Relaxed point defects in Be2Ge2As3P (C2)

Each is one defect in a periodic cell, named by the atoms that it adds and removes. Nearby atoms may have rearranged, and its site needn't be the most stable one. Unless it was free, the lattice is the bulk crystal's, which may come from another functional.

S in place of one As atom (As17Be12Ge12P6S, charge -1), loosely relaxed in r2SCAN:
48
Lattice="5.9919 8.0244 -0.0083 5.9919 -8.0244 -0.0083 4.7479 0 -9.5721" pbc="T T T"
As 10.755 6.784 -9.558
As 10.747 1.431 -9.549
Be 9.014 -2.649 -9.026
Be 14.95 -0.05 -8.852
Be 8.929 2.645 -8.907
As 7.308 -4.085 -8.511
As 13.192 -1.429 -8.548
As 7.191 1.301 -8.452
Ge 11.146 -5.439 -7.849
Ge 11.324 -0.104 -7.755
Ge 11.374 5.258 -7.763
P 9.594 -1.576 -7.196
P 9.563 3.851 -7.217
P 9.533 -7.024 -7.049
Ge 7.827 -5.51 -6.584
Ge 7.835 -0.094 -6.624
Ge 7.747 5.228 -6.592
As 5.929 -1.387 -5.841
As 11.873 1.289 -5.84
As 5.894 3.899 -5.817
Be 10.148 2.688 -5.498
Be 10.192 -2.715 -5.439
Be 4.144 -0.094 -5.343
As 8.382 -3.935 -4.798
As 8.398 1.455 -4.81
As 8.33 6.754 -4.761
Be 6.618 -2.663 -4.144
Be 12.566 0.012 -4.109
Be 6.609 2.661 -4.114
As 10.814 4.021 -3.821
As 10.852 -1.388 -3.728
As 4.868 1.277 -3.722
Ge 8.967 -5.427 -2.983
Ge 9.004 -0.007 -2.975
Ge 8.902 5.259 -2.964
P 7.174 -6.807 -2.361
P 7.231 -1.431 -2.448
P 7.175 3.798 -2.345
Ge 5.407 -5.317 -1.889
Ge 5.419 -0.071 -1.804
Ge 5.405 5.26 -1.788
As 3.46 -1.323 -1.076
As 9.58 1.332 -0.991
As 3.487 3.96 -1.041
Be 7.733 -2.634 -0.753
Be 1.767 0.056 -0.617
Be 7.79 2.651 -0.612
S 5.892 -3.558 -0.49

S in place of one As atom (As17Be12Ge12P6S, atomic moments summing to 0.6 μB), loosely relaxed in r2SCAN:
48
Lattice="5.9919 8.0244 -0.0083 5.9919 -8.0244 -0.0083 4.7479 0 -9.5721" pbc="T T T"
As 10.749 6.827 -9.572
Be 8.946 -2.673 -8.928
Be 14.941 0.024 -8.924
Be 8.953 2.583 -8.936
As 13.223 -1.376 -8.535
S 7.403 1.149 -8.547
As 13.208 3.972 -8.531
Ge 11.304 -5.402 -7.766
Ge 11.334 -0.073 -7.762
Ge 11.293 5.261 -7.797
P 9.514 -6.823 -7.187
P 9.574 -1.524 -7.2
P 9.522 3.818 -7.207
Ge 7.752 -5.426 -6.596
Ge 7.823 -0.109 -6.627
Ge 7.771 5.277 -6.599
As 5.87 -1.357 -5.885
As 11.856 -4.016 -5.832
As 11.853 1.286 -5.823
Be 4.141 0.031 -5.461
Be 10.135 2.68 -5.468
Be 10.13 -2.66 -5.434
As 8.351 -3.9 -4.798
As 8.339 1.466 -4.831
As 8.373 6.803 -4.799
Be 6.579 -2.652 -4.153
Be 12.585 -0.001 -4.109
Be 6.56 2.703 -4.139
As 10.845 3.983 -3.77
As 10.838 -1.364 -3.736
As 4.851 1.307 -3.74
Ge 8.946 -5.414 -2.984
Ge 8.939 -0.052 -2.997
Ge 8.947 5.277 -2.997
P 7.195 -6.854 -2.359
P 7.186 -1.499 -2.42
P 7.18 3.851 -2.409
Ge 5.421 -5.397 -1.821
Ge 5.421 -0.07 -1.822
Ge 5.414 5.285 -1.807
As 3.529 -1.382 -1.073
As 9.509 1.322 -1.081
As 3.51 3.96 -1.035
Be 7.772 -2.662 -0.678
Be 7.786 2.697 -0.679
Be 1.853 0.017 -0.619
As 5.983 -3.87 -0.024
As 6.03 1.441 -0.013

S in place of one As atom (As47Be32Ge32P16S, charge +1), relaxed in r2SCAN:
128
Lattice="4.7479 10.6992 -9.5721 -4.7479 10.6992 9.5721 14.3577 0 -4.8026" pbc="T T T"
Be 17.317 10.695 -13.717
Ge 16.143 13.31 -11.404
As 14.253 11.991 -10.64
As 16.725 9.465 -9.601
As 10.7 12.139 -9.578
As 16.722 14.817 -9.591
Be 14.945 5.348 -8.927
Be 8.952 8.014 -8.927
Be 14.946 10.697 -8.925
Be 8.891 13.329 -8.909
Be 14.939 16.048 -8.919
As 13.221 9.315 -8.542
As 13.214 14.665 -8.538
S 7.177 11.992 -8.435
Ge 11.337 10.631 -7.781
Ge 5.282 13.343 -7.76
Ge 11.317 15.962 -7.779
P 9.569 9.197 -7.211
P 3.571 11.858 -7.182
P 9.54 14.524 -7.19
Ge 13.784 7.948 -6.62
Ge 7.805 10.583 -6.56
Ge 13.784 13.298 -6.621
Ge 7.79 15.981 -6.622
Ge 13.78 18.652 -6.62
As 11.884 6.645 -5.863
As 5.871 9.319 -5.859
As 11.885 11.996 -5.857
As 11.878 17.341 -5.853
As 5.906 14.668 -5.843
Be 10.148 13.374 -5.452
Be 10.132 8.022 -5.441
Be 4.147 10.708 -5.431
As 14.358 4.113 -4.837
As 8.355 6.783 -4.801
As 14.348 9.464 -4.808
As 8.361 12.151 -4.796
As 14.346 14.811 -4.808
As 8.359 17.487 -4.804
Be 6.578 2.669 -4.129
Be 12.565 5.352 -4.128
Be 6.581 8.016 -4.125
Be 12.571 10.699 -4.139
Be 6.571 13.365 -4.123
Be 12.568 16.044 -4.139
Be 6.577 18.72 -4.134
As 10.84 3.974 -3.756
As 10.847 9.318 -3.753
As 10.842 14.665 -3.754
As 10.846 20.02 -3.753
As 4.846 6.639 -3.737
As 4.849 11.996 -3.739
As 4.848 17.351 -3.735
Ge 8.946 5.275 -2.98
Ge 2.956 7.951 -2.984
Ge 8.95 10.608 -2.978
Ge 2.953 13.298 -2.976
Ge 8.951 15.972 -2.991
Ge 2.944 18.656 -2.975
Ge 8.949 21.322 -2.991
P 7.183 3.839 -2.4
P 1.197 6.517 -2.398
P 7.18 9.187 -2.399
P 1.195 11.863 -2.394
P 7.189 14.541 -2.405
P 1.193 17.217 -2.386
P 7.189 19.886 -2.406
Ge 5.411 5.266 -1.813
Ge 11.399 7.947 -1.828
Ge 5.407 10.621 -1.822
Ge 11.406 13.296 -1.833
Ge 5.411 15.97 -1.827
Ge 11.405 18.647 -1.837
Ge 5.421 21.322 -1.828
As 3.502 3.955 -1.059
As 9.504 6.645 -1.061
As 3.512 9.317 -1.062
As 9.508 11.995 -1.065
As 3.517 14.668 -1.059
As 9.508 17.343 -1.071
As 3.525 20.03 -1.051
Be 7.753 2.676 -0.657
Be 1.787 5.357 -0.66
Be 7.766 8.023 -0.656
Be 1.775 10.698 -0.653
Be 7.765 13.372 -0.664
Be 1.774 16.041 -0.652
Be 7.768 18.721 -0.666
Be 1.803 0.028 -0.595
As 5.978 6.789 -0.01
As 11.975 9.47 -0.021
As 5.982 12.141 -0.016
As 11.977 14.817 -0.027
As 5.986 17.486 -0.017
As 0 20.172 0.008
Be 4.204 8.029 0.658
Be 10.202 10.696 0.668
Be 4.201 13.37 0.658
As 2.478 6.649 1.036
As 8.473 9.324 1.037
As 2.477 11.993 1.04
As 8.469 14.672 1.029
As 2.483 17.34 1.038
Ge 0.585 7.95 1.806
Ge 6.575 10.623 1.793
Ge 0.586 13.296 1.806
Ge 6.569 15.967 1.795
Ge 0.586 18.632 1.797
P -1.18 6.522 2.395
P 4.814 9.195 2.387
P -1.179 11.867 2.391
P 4.809 14.539 2.387
P -1.18 17.215 2.391
Ge 9.022 13.287 2.937
Ge 3.035 10.622 2.956
Ge 3.032 15.968 2.958
As 1.138 9.321 3.726
As 7.13 11.991 3.717
As 1.14 14.665 3.729
Be -0.607 5.354 4.134
Be 5.395 8.026 4.123
Be -0.598 10.702 4.132
Be 5.391 13.371 4.124
Be -0.596 16.049 4.131
As 3.609 12.136 4.768
As 0.101 11.995 5.831
Ge -1.797 13.297 6.585
P -3.543 11.866 7.218

S in place of one As atom (As17Be12Ge12P6S, charge +1), relaxed in HSE06:
48
Lattice="5.9919 8.0244 -0.0083 5.9919 -8.0244 -0.0083 4.7479 0 -9.5721" pbc="T T T"
As 10.708 1.439 -9.577
As 10.75 6.8 -9.574
Be 14.949 -0.001 -8.951
Be 8.962 -2.688 -8.924
Be 8.892 2.621 -8.917
As 13.216 -1.371 -8.544
As 13.221 3.961 -8.547
S 7.18 1.291 -8.441
Ge 11.275 -5.385 -7.77
Ge 11.334 -0.058 -7.767
Ge 11.309 5.246 -7.798
P 9.557 -6.874 -7.203
P 9.56 -1.497 -7.216
P 9.529 3.82 -7.198
Ge 7.786 -5.42 -6.613
Ge 7.792 -0.111 -6.569
Ge 7.795 5.292 -6.618
As 5.859 -1.386 -5.872
As 5.908 3.976 -5.85
As 11.892 1.297 -5.834
Be 10.131 -2.676 -5.458
Be 10.156 2.685 -5.46
Be 4.149 0.007 -5.444
As 8.363 -3.91 -4.8
As 8.366 1.46 -4.807
As 8.368 6.794 -4.793
Be 6.588 -2.669 -4.146
Be 12.586 -0.007 -4.117
Be 6.576 2.676 -4.134
As 10.849 -1.39 -3.753
As 10.836 3.99 -3.753
As 4.85 1.299 -3.744
Ge 8.95 -5.418 -2.986
Ge 8.948 -0.086 -2.999
Ge 8.938 5.288 -2.973
P 7.195 -6.853 -2.365
P 7.178 -1.507 -2.415
P 7.178 3.846 -2.406
Ge 5.4 -5.432 -1.843
Ge 5.414 -0.074 -1.829
Ge 5.416 5.275 -1.816
As 9.493 1.296 -1.081
As 3.529 -1.368 -1.039
As 3.51 3.964 -1.048
Be 7.786 -2.664 -0.68
Be 7.751 2.673 -0.672
Be 1.812 0.036 -0.595
As 6.009 -3.913 -0.044

S in place of one As atom (As17Be12Ge12P6S, atomic moments summing to 0.6 μB), relaxed in HSE06:
48
Lattice="5.9919 8.0244 -0.0083 5.9919 -8.0244 -0.0083 4.7479 0 -9.5721" pbc="T T T"
As 10.684 1.435 -9.56
As 10.771 6.806 -9.558
Be 8.857 2.668 -8.955
Be 8.944 -2.658 -8.911
Be 14.963 -0.012 -8.923
S 7.094 1.482 -8.66
As 13.221 -1.372 -8.53
As 13.214 3.969 -8.541
Ge 11.286 -5.354 -7.837
Ge 11.313 -0.089 -7.76
Ge 11.312 5.254 -7.755
P 9.589 -6.866 -7.202
P 9.614 -1.583 -7.159
P 9.523 3.811 -7.203
Ge 7.8 -5.429 -6.62
Ge 7.809 -0.158 -6.609
Ge 7.795 5.277 -6.606
As 11.887 1.301 -5.856
As 5.938 3.92 -5.851
As 5.878 -1.425 -5.804
Be 10.129 2.668 -5.452
Be 10.191 -2.726 -5.437
Be 4.177 -0.008 -5.442
As 8.377 -3.916 -4.8
As 8.378 1.399 -4.79
As 8.37 6.799 -4.793
Be 12.578 0.004 -4.152
Be 6.586 -2.705 -4.114
Be 6.617 2.636 -4.129
As 10.864 -1.387 -3.751
As 4.857 1.292 -3.736
As 10.82 3.978 -3.745
Ge 8.948 -5.421 -2.989
Ge 8.958 -0.09 -2.983
Ge 8.937 5.3 -2.957
P 7.163 -6.843 -2.416
P 7.18 -1.509 -2.403
P 7.186 3.84 -2.401
Ge 5.377 -5.432 -1.836
Ge 5.411 -0.076 -1.818
Ge 5.442 5.296 -1.818
As 3.524 4 -1.077
As 3.497 -1.33 -1.022
As 9.496 1.275 -1.046
Be 7.777 -2.658 -0.673
Be 7.746 2.661 -0.654
Be 1.781 0.113 -0.634
As 5.957 -3.865 -0.067

S in place of one As atom (As17Be12Ge12P6S, charge -1), relaxed in HSE06:
48
Lattice="5.9919 8.0244 -0.0083 5.9919 -8.0244 -0.0083 4.7479 0 -9.5721" pbc="T T T"
As 10.725 -3.881 -9.523
As 10.732 6.853 -9.535
Be 8.949 -2.672 -8.912
Be 14.92 0.058 -8.875
Be 8.998 2.579 -8.932
S 7.736 0.919 -8.671
As 13.22 -1.376 -8.51
As 13.193 3.985 -8.501
Ge 11.45 -5.529 -7.755
Ge 11.269 5.27 -7.772
Ge 11.331 -0.073 -7.744
P 9.493 -6.771 -7.157
P 9.588 -1.546 -7.165
P 9.496 3.823 -7.184
Ge 7.731 -5.422 -6.565
Ge 7.838 -0.109 -6.641
Ge 7.722 5.268 -6.56
As 5.855 -1.325 -5.881
As 11.802 -4.017 -5.806
As 11.828 1.286 -5.798
Be 4.107 0.055 -5.455
Be 10.116 2.674 -5.453
Be 10.136 -2.65 -5.4
As 8.338 -3.884 -4.773
As 8.306 1.486 -4.824
As 8.357 6.809 -4.783
Be 6.569 -2.628 -4.144
Be 12.57 0.012 -4.08
Be 6.533 2.738 -4.119
As 10.851 3.979 -3.775
As 10.819 -1.347 -3.708
As 4.838 1.318 -3.722
Ge 8.932 -5.404 -2.959
Ge 8.918 -0.026 -2.978
Ge 8.957 5.274 -3.003
P 7.173 -1.49 -2.395
P 7.174 3.869 -2.387
P 7.182 -6.842 -2.328
Ge 5.431 -5.355 -1.787
Ge 5.41 -0.058 -1.798
Ge 5.402 5.309 -1.775
As 3.514 -1.4 -1.072
As 9.518 1.351 -1.067
As 3.504 3.966 -1.005
Be 7.813 2.721 -0.668
Be 7.739 -2.665 -0.642
Be 1.849 -0.001 -0.616
As 6.082 1.46 -0.008

Si in place of one Be atom (As18Be11Ge12P6Si, charge +2), loosely relaxed in r2SCAN:
48
Lattice="5.9919 8.0244 -0.0083 5.9919 -8.0244 -0.0083 4.7479 0 -9.5721" pbc="T T T"
Be 14.947 -0.034 -8.955
Be 8.962 -2.675 -8.915
Be 8.962 2.671 -8.939
As 13.213 -1.377 -8.548
As 7.236 1.294 -8.55
As 13.228 3.966 -8.546
Ge 11.372 -5.398 -7.789
Ge 11.322 -0.076 -7.779
Ge 11.297 5.24 -7.835
P 9.539 -6.812 -7.243
P 9.558 -1.507 -7.196
P 9.554 3.823 -7.196
Ge 7.786 5.25 -6.664
Ge 7.737 -5.4 -6.585
Ge 7.833 -0.03 -6.629
As 5.976 -1.448 -5.888
As 11.863 1.292 -5.856
As 5.889 3.983 -5.846
Be 10.153 -2.657 -5.463
Be 10.142 2.675 -5.454
Si 4.167 -0.009 -5.433
As 8.372 -3.886 -4.805
As 8.375 1.442 -4.788
As 8.287 6.738 -4.771
Be 6.624 2.697 -4.17
Be 6.579 -2.696 -4.091
Be 12.54 0.043 -4.133
As 10.843 -1.378 -3.753
As 4.865 1.357 -3.654
As 10.847 3.955 -3.749
Ge 8.881 -5.391 -2.973
Ge 8.955 -0.075 -2.978
Ge 8.972 5.235 -2.945
P 7.168 -6.862 -2.395
P 7.19 -1.512 -2.405
P 7.174 3.834 -2.408
Ge 5.409 -5.428 -1.813
Ge 5.427 -0.118 -1.774
Ge 5.411 5.276 -1.835
As 9.511 1.297 -1.061
As 3.522 3.976 -1.06
As 3.508 -1.385 -1.049
Be 7.773 -2.68 -0.673
Be 1.78 -0.005 -0.665
Be 7.775 2.666 -0.675
As 5.987 -3.903 -0.013
As 5.996 1.447 -0.01
As 5.993 6.792 -0.029

Si in place of one Be atom (As18Be11Ge12P6Si), loosely relaxed in r2SCAN:
48
Lattice="5.9919 8.0244 -0.0083 5.9919 -8.0244 -0.0083 4.7479 0 -9.5721" pbc="T T T"
As 10.756 1.429 -9.538
Be 14.931 -0.039 -8.989
Be 8.957 -2.663 -8.917
Be 8.963 2.668 -8.934
As 13.193 4.02 -8.562
As 13.198 -1.38 -8.519
As 7.25 1.279 -8.521
Ge 11.364 -5.4 -7.832
Ge 11.308 5.309 -7.762
Ge 11.299 -0.076 -7.72
P 9.535 -6.773 -7.349
P 9.529 -1.521 -7.164
P 9.583 3.813 -7.21
Ge 7.79 5.198 -6.66
Ge 7.769 -5.385 -6.63
Ge 7.75 -0.091 -6.583
As 5.878 3.954 -5.864
As 5.77 -1.296 -5.823
As 11.908 1.297 -5.834
Be 10.171 2.67 -5.461
Be 10.148 -2.666 -5.446
Si 3.601 0.479 -5.231
As 8.355 -3.865 -4.823
As 8.395 1.435 -4.807
As 8.235 6.65 -4.733
Be 6.556 -2.643 -4.158
Be 6.673 2.714 -4.162
Be 12.55 0.014 -4.118
As 10.837 -1.387 -3.733
As 10.861 3.952 -3.739
As 4.972 1.402 -3.568
Ge 8.907 -5.427 -3.03
Ge 8.947 -0.073 -2.984
Ge 8.966 5.204 -2.913
P 7.18 -6.874 -2.388
P 7.2 -1.523 -2.415
P 7.168 3.804 -2.376
Ge 5.421 -5.433 -1.806
Ge 5.484 -0.095 -1.768
Ge 5.399 5.258 -1.808
As 3.541 -1.372 -1.05
As 9.49 1.296 -1.063
As 3.496 3.964 -1.054
Be 7.788 -2.667 -0.669
Be 1.79 -0.002 -0.652
Be 7.755 2.661 -0.647
As 5.998 -3.87 -0.031
As 5.994 6.792 -0.023

Si in place of one Be atom (As18Be11Ge12P6Si, charge +2), relaxed in HSE06:
48
Lattice="5.9919 8.0244 -0.0083 5.9919 -8.0244 -0.0083 4.7479 0 -9.5721" pbc="T T T"
Be 14.949 -0.036 -8.958
Be 8.964 -2.675 -8.913
Be 8.965 2.668 -8.939
As 13.211 -1.373 -8.557
As 7.236 1.296 -8.553
As 13.231 3.966 -8.549
Ge 11.378 -5.39 -7.784
Ge 11.321 -0.075 -7.779
Ge 11.296 5.238 -7.838
P 9.535 -6.8 -7.249
P 9.559 -1.508 -7.194
P 9.556 3.821 -7.197
Ge 7.783 5.247 -6.677
Ge 7.728 -5.396 -6.584
Ge 7.837 -0.025 -6.63
As 5.986 -1.452 -5.894
As 11.86 1.29 -5.853
As 5.891 3.99 -5.839
Be 10.151 -2.657 -5.46
Be 10.143 2.676 -5.452
Si 4.163 -0.008 -5.434
As 8.37 -3.887 -4.805
As 8.377 1.443 -4.784
As 8.278 6.72 -4.772
Be 6.627 2.7 -4.169
Be 6.581 -2.694 -4.091
Be 12.542 0.041 -4.133
As 10.843 -1.376 -3.757
As 10.853 3.953 -3.75
As 4.867 1.366 -3.643
Ge 8.878 -5.386 -2.97
Ge 8.955 -0.076 -2.976
Ge 8.977 5.233 -2.94
P 7.166 -6.86 -2.395
P 7.192 -1.514 -2.402
P 7.173 3.837 -2.408
Ge 5.404 -5.43 -1.811
Ge 5.427 -0.122 -1.776
Ge 5.407 5.275 -1.841
As 9.508 1.296 -1.058
As 3.524 3.974 -1.056
As 3.507 -1.386 -1.043
Be 7.773 -2.686 -0.672
Be 1.779 -0.005 -0.665
Be 7.774 2.667 -0.675
As 5.986 -3.906 -0.013
As 5.997 1.445 -0.014
As 5.994 6.789 -0.034

Si in place of one Be atom (As18Be11Ge12P6Si), loosely relaxed in HSE06:
48
Lattice="5.9919 8.0244 -0.0083 5.9919 -8.0244 -0.0083 4.7479 0 -9.5721" pbc="T T T"
As 10.755 1.428 -9.555
Be 14.952 -0.046 -8.985
Be 8.966 -2.676 -8.917
Be 8.972 2.666 -8.922
As 13.199 4.009 -8.579
As 13.204 -1.373 -8.538
As 7.26 1.268 -8.523
Ge 11.388 -5.402 -7.8
Ge 11.315 -0.07 -7.734
Ge 11.354 5.315 -7.74
P 9.535 -6.774 -7.332
P 9.553 -1.513 -7.179
P 9.611 3.824 -7.208
Ge 7.797 5.2 -6.686
Ge 7.755 -5.379 -6.636
Ge 7.746 -0.13 -6.596
As 5.781 -1.293 -5.817
As 11.896 1.296 -5.841
As 5.889 3.967 -5.842
Be 10.161 2.663 -5.459
Be 10.15 -2.664 -5.45
Si 3.355 0.646 -5.145
As 8.364 -3.873 -4.822
As 8.394 1.406 -4.819
As 8.208 6.631 -4.74
Be 6.58 -2.638 -4.185
Be 6.673 2.691 -4.166
Be 12.542 0.018 -4.116
As 10.881 3.959 -3.762
As 10.832 -1.382 -3.737
As 4.963 1.383 -3.58
Ge 8.924 -5.407 -3.008
Ge 8.949 -0.076 -2.974
Ge 8.988 5.202 -2.916
P 7.186 -6.86 -2.387
P 7.203 -1.536 -2.415
P 7.165 3.816 -2.394
Ge 5.415 -5.432 -1.821
Ge 5.476 -0.116 -1.772
Ge 5.39 5.262 -1.814
As 9.504 1.296 -1.06
As 3.535 -1.377 -1.042
As 3.499 3.967 -1.03
Be 7.781 -2.679 -0.659
Be 1.788 -0.002 -0.653
Be 7.764 2.664 -0.666
As 5.997 -3.904 -0.023
As 6.008 6.773 -0.017

Si in place of one Be atom (As18Be11Ge12P6Si, charge +1, atomic moments summing to 0.3 μB), loosely relaxed in HSE06:
48
Lattice="5.9919 8.0244 -0.0083 5.9919 -8.0244 -0.0083 4.7479 0 -9.5721" pbc="T T T"
Be 8.959 -2.668 -8.904
Be 14.947 -0.022 -8.93
Be 8.948 2.685 -8.924
As 13.242 3.959 -8.563
As 13.208 -1.349 -8.545
As 7.228 1.31 -8.548
Ge 11.369 -5.358 -7.785
Ge 11.3 -0.067 -7.762
Ge 11.308 5.247 -7.821
P 9.549 -6.781 -7.248
P 9.541 -1.512 -7.175
P 9.545 3.843 -7.188
Ge 7.768 5.272 -6.659
Ge 7.723 -5.397 -6.586
Ge 7.811 -0.02 -6.623
As 5.946 -1.43 -5.866
As 11.845 1.298 -5.831
As 5.877 3.996 -5.811
Be 10.133 -2.658 -5.445
Si 4.134 0.006 -5.444
Be 10.133 2.693 -5.447
As 8.342 -3.872 -4.795
As 8.369 1.458 -4.781
As 8.283 6.733 -4.742
Be 6.612 2.697 -4.155
Be 6.557 -2.67 -4.077
Be 12.542 0.048 -4.121
As 10.848 -1.366 -3.761
As 4.852 1.379 -3.673
As 10.834 3.979 -3.743
Ge 8.873 -5.374 -2.962
Ge 8.96 -0.056 -2.961
Ge 8.934 5.224 -2.909
P 7.154 -6.847 -2.381
P 7.186 -1.488 -2.401
P 7.143 3.797 -2.377
Ge 5.38 -5.41 -1.806
Ge 5.39 -0.113 -1.796
Ge 5.389 5.273 -1.836
As 3.483 -1.38 -1.014
As 9.493 1.301 -1.023
As 3.493 3.992 -1.037
Be 7.77 -2.642 -0.674
Be 1.764 0.007 -0.654
Be 7.752 2.65 -0.655
As 5.993 -3.864 -0.022
As 5.968 1.446 -0.009
As 5.981 6.798 -0.022

Ga in place of one Be atom (As18Be11GaGe12P6, charge +1), loosely relaxed in r2SCAN:
48
Lattice="5.9919 8.0244 -0.0083 5.9919 -8.0244 -0.0083 4.7479 0 -9.5721" pbc="T T T"
As 10.751 1.437 -9.556
Be 14.939 -0.018 -8.98
Be 8.961 -2.672 -8.923
Be 8.962 2.672 -8.926
As 13.221 3.965 -8.558
As 13.22 -1.375 -8.535
As 7.227 1.297 -8.54
Ge 11.334 -5.402 -7.805
Ge 11.331 -0.081 -7.759
Ge 11.314 5.249 -7.827
P 9.516 -6.792 -7.303
P 9.568 -1.51 -7.195
P 9.558 3.834 -7.193
Ge 7.762 -5.393 -6.605
Ge 7.825 -0.058 -6.63
Ge 7.775 5.246 -6.638
As 6.003 -1.477 -5.89
As 11.886 1.3 -5.852
As 5.878 3.963 -5.86
Be 10.151 -2.669 -5.458
Be 10.149 2.672 -5.459
Ga 4.16 -0.014 -5.435
As 8.379 -3.906 -4.786
As 8.367 1.444 -4.805
As 8.254 6.709 -4.754
Be 6.617 2.705 -4.152
Be 6.598 -2.702 -4.102
Be 12.542 0.028 -4.128
As 10.837 -1.374 -3.753
As 10.843 3.964 -3.756
As 4.892 1.375 -3.622
Ge 8.922 -5.404 -2.959
Ge 8.939 -0.078 -3.001
Ge 8.957 5.244 -2.946
P 7.173 -6.857 -2.396
P 7.182 -1.505 -2.403
P 7.179 3.833 -2.395
Ge 5.404 -5.424 -1.822
Ge 5.428 -0.094 -1.772
Ge 5.408 5.273 -1.831
As 9.499 1.288 -1.09
As 3.512 -1.375 -1.049
As 3.513 3.984 -1.042
Be 7.776 -2.661 -0.67
Be 1.779 0.002 -0.663
Be 7.771 2.656 -0.673
As 5.995 -3.889 -0.03
As 5.992 6.797 -0.028

Ga in place of one Be atom (As18Be11GaGe12P6, charge +1), relaxed in HSE06:
48
Lattice="5.9919 8.0244 -0.0083 5.9919 -8.0244 -0.0083 4.7479 0 -9.5721" pbc="T T T"
As 10.75 1.438 -9.558
Be 14.938 -0.017 -8.984
Be 8.964 -2.672 -8.923
Be 8.963 2.672 -8.926
As 13.223 3.97 -8.562
As 13.217 -1.374 -8.542
As 7.228 1.298 -8.547
Ge 11.342 -5.392 -7.807
Ge 11.331 -0.077 -7.761
Ge 11.312 5.247 -7.828
P 9.51 -6.773 -7.317
P 9.571 -1.511 -7.196
P 9.558 3.83 -7.192
Ge 7.745 -5.39 -6.609
Ge 7.833 -0.052 -6.636
Ge 7.771 5.241 -6.648
As 6.027 -1.488 -5.894
As 5.88 3.965 -5.853
As 11.877 1.296 -5.846
Be 10.15 -2.671 -5.459
Be 10.146 2.673 -5.454
Ga 4.16 -0.013 -5.44
As 8.383 -3.913 -4.79
As 8.368 1.442 -4.802
As 8.233 6.692 -4.753
Be 6.604 -2.71 -4.101
Be 12.534 0.023 -4.124
Be 6.624 2.709 -4.147
As 10.83 -1.378 -3.755
As 10.847 3.962 -3.753
As 4.897 1.389 -3.605
Ge 8.916 -5.399 -2.951
Ge 8.94 -0.076 -2.997
Ge 8.959 5.241 -2.945
P 7.173 -6.858 -2.395
P 7.183 -1.507 -2.404
P 7.178 3.838 -2.389
Ge 5.405 -5.427 -1.822
Ge 5.428 -0.097 -1.769
Ge 5.407 5.277 -1.832
As 9.498 1.292 -1.088
As 3.511 -1.378 -1.048
As 3.517 3.986 -1.039
Be 7.776 -2.664 -0.672
Be 1.779 -0.001 -0.663
Be 7.771 2.658 -0.67
As 5.994 -3.89 -0.033
As 5.991 6.795 -0.028

Ga in place of one Be atom (As18Be11GaGe12P6, atomic moments summing to 0.4 μB), loosely relaxed in HSE06:
48
Lattice="5.9919 8.0244 -0.0083 5.9919 -8.0244 -0.0083 4.7479 0 -9.5721" pbc="T T T"
As 10.751 1.443 -9.562
Be 14.944 -0.012 -8.971
Be 8.97 -2.674 -8.915
Be 8.967 2.667 -8.92
As 7.246 1.288 -8.566
As 13.236 3.967 -8.574
As 13.238 -1.378 -8.545
Ge 11.349 -5.393 -7.812
Ge 11.341 -0.075 -7.756
Ge 11.312 5.246 -7.829
P 9.513 -6.763 -7.311
P 9.572 -1.506 -7.194
P 9.553 3.829 -7.187
Ge 7.741 -5.385 -6.616
Ge 7.82 -0.053 -6.643
Ge 7.768 5.248 -6.64
As 6.003 -1.489 -5.88
As 11.868 1.286 -5.825
As 5.867 3.957 -5.844
Be 10.147 -2.673 -5.465
Be 10.142 2.666 -5.457
Ga 4.158 -0.012 -5.443
As 8.381 -3.904 -4.79
As 8.364 1.443 -4.806
As 8.248 6.703 -4.747
Be 6.597 -2.706 -4.102
Be 12.537 0.018 -4.119
Be 6.619 2.709 -4.146
As 10.83 -1.365 -3.776
As 10.847 3.971 -3.77
As 4.895 1.398 -3.628
Ge 8.942 -0.072 -2.99
Ge 8.919 -5.398 -2.942
Ge 8.962 5.242 -2.932
P 7.179 -6.881 -2.391
P 7.188 -1.52 -2.405
P 7.182 3.82 -2.389
Ge 5.399 -5.437 -1.834
Ge 5.421 -0.097 -1.786
Ge 5.398 5.271 -1.847
As 9.491 1.294 -1.07
As 3.511 -1.373 -1.028
As 3.51 3.992 -1.017
Be 7.78 -2.656 -0.672
Be 1.781 -0.006 -0.666
Be 7.773 2.659 -0.673
As 5.996 -3.879 -0.042
As 5.989 6.803 -0.032

Se in place of one P atom (As18Be12Ge12P5Se, charge -1), loosely relaxed in r2SCAN:
48
Lattice="5.9919 8.0244 -0.0083 5.9919 -8.0244 -0.0083 4.7479 0 -9.5721" pbc="T T T"
As 10.769 1.473 -9.578
Be 14.908 -0.116 -9.091
Be 8.927 -2.666 -8.914
Be 9.008 2.695 -8.928
As 7.334 1.282 -8.553
As 13.181 -1.382 -8.529
As 13.179 4.017 -8.529
Ge 11.461 -5.417 -7.829
Ge 11.313 5.287 -7.788
Ge 11.318 -0.03 -7.73
Se 10.003 -7.28 -7.374
P 9.566 -1.511 -7.19
P 9.545 3.85 -7.185
Ge 7.901 -5.408 -6.603
Ge 7.796 -0.099 -6.601
Ge 7.777 5.28 -6.602
As 5.963 -1.473 -5.798
As 11.874 1.364 -5.845
As 5.861 3.974 -5.839
Be 10.129 2.679 -5.455
Be 10.107 -2.658 -5.425
Be 4.253 -0.135 -5.359
As 8.351 1.428 -4.803
As 8.365 6.804 -4.79
As 8.318 -3.829 -4.73
Be 12.558 0.035 -4.161
Be 6.578 2.646 -4.163
Be 6.585 -2.697 -4.042
As 10.852 -1.372 -3.749
As 4.837 1.301 -3.749
As 10.83 3.963 -3.737
Ge 8.927 -5.379 -2.999
Ge 8.932 -0.079 -2.984
Ge 8.932 5.265 -2.985
P 7.185 -6.845 -2.408
P 7.161 -1.483 -2.365
P 7.184 3.802 -2.444
Ge 5.43 5.236 -1.851
Ge 5.401 -5.44 -1.816
Ge 5.408 -0.04 -1.806
As 3.515 -1.378 -1.062
As 9.47 1.301 -1.062
As 3.52 3.97 -1.053
Be 7.763 -2.68 -0.661
Be 1.784 0.011 -0.67
Be 7.781 2.723 -0.663
As 5.988 6.778 -0.075
As 5.968 -3.905 -0.013
